PtSiS3 (C2/m)

This crystal was derived from PdSiS3 (C2/m; itself a constructed crystal) by replacing Pd by Pt.

How was it computed?
The geometry is from r2SCAN+rVV10 (VASP, 450 eV cutoff) under symmetry constraints. Single-point runs followed with the hybrid HSE06 (VASP). Values from rev-vdW-DF2 (VASP) follow a separate relaxation.

Computing times, on virtual CPUs of a shared AMD EPYC server
Method | k-points | One run
r2SCAN+rVV10 (VASP) | 7×7×3 | not given
rev-vdW-DF2 (VASP) | 7×7×3 | not given
r2SCAN (GPAW) | 7×7×3 | 12 min on 8 CPUs
HSE06 (VASP) | 4×4×2 | not given
sX-LDA (VASP) | 4×4×2 | not given
HSE06+BSE (VASP) | 8×8×3 | not given
One run is the wall time to compute the 10-atom cell from scratch, at fixed geometry with those k-points, plus any analysis of its bands, orbitals and charges, which differs between methods. The time of a method with +BSE in its name includes its semilocal bands and screening, but not the run whose gap it borrows.

A machine-learned potential finds that this structure, once disturbed, distorts and gains at least 13 meV per atom. Spin-orbit coupling is left out of the properties listed below, though the crystal holds Pt. The formation energy's elemental references include the S8 molecule. Optical values are for the mean permittivity over polarisations, from direct transitions, broadened by 0.1 eV or more, and lack excitons, local fields and phonons. They have a k-mesh of their own (10×10×4), which can leave them a few per cent off. For HSE06 they come from the transitions of r2SCAN+rVV10, all moved by the difference between the direct gaps, which can jump by a few tenths of an eV where that gap changes its k-point or its bands. The onset of absorption is not the band gap. In tests on known crystals, it was typically 23% too low in PBEsol and 8% too low in r2SCAN, but 9% too high with the hybrid HSE06.

Where are the atoms?
The crystal is monoclinic (C2/m). Its primitive cell in extended XYZ format, in Å:
10
Lattice="0 -3.4339 0 -7.041 1.717 0.0056 3.0449 0 -8.6257" pbc="T T T"
Si 1.318 -1.717 -6.927
Si -5.314 0 -1.693
S -5.171 -1.717 -0.391
S 1.175 0 -8.229
S -0.433 -1.717 -5.688
S -3.563 0 -2.933
S -0.225 -1.717 -2.584
S -3.771 0 -6.037
Pt -3.838 -1.717 -4.47
Pt -0.158 0 -4.15

What does the calculation predict?
Band gap (eV): r2SCAN+rVV10 gives 1.75, HSE06 gives 2.70, rev-vdW-DF2 gives 1.44
Formation energy (eV/atom): r2SCAN+rVV10 gives −0.688, rev-vdW-DF2 gives −0.613
Volume per atom (Å³): r2SCAN+rVV10 gives 20.85, rev-vdW-DF2 gives 20.81
Onset of strong absorption (10 per μm), in eV: r2SCAN+rVV10 gives 2.61, HSE06 gives 3.47, rev-vdW-DF2 gives 2.27

In r2SCAN+rVV10 the gap is indirect; the valence edge is mainly Pt d and S p; the conduction edge is mainly Pt d and S p. Excitons were added by the Bethe-Salpeter equation (HSE06+BSE, in VASP), on r2SCAN bands moved rigidly to the gap of HSE06. In tests, such excitons' binding energies lay 10 to 90% above those of published calculations. The ions are held still. In a polar crystal their screening weakens the real binding, at times severalfold if it is well under 1 eV. In HSE06+BSE, the lowest direct exciton's binding energy is 0.54 eV. The binding energy counts from the smallest direct gap, and that exciton is dark or weak.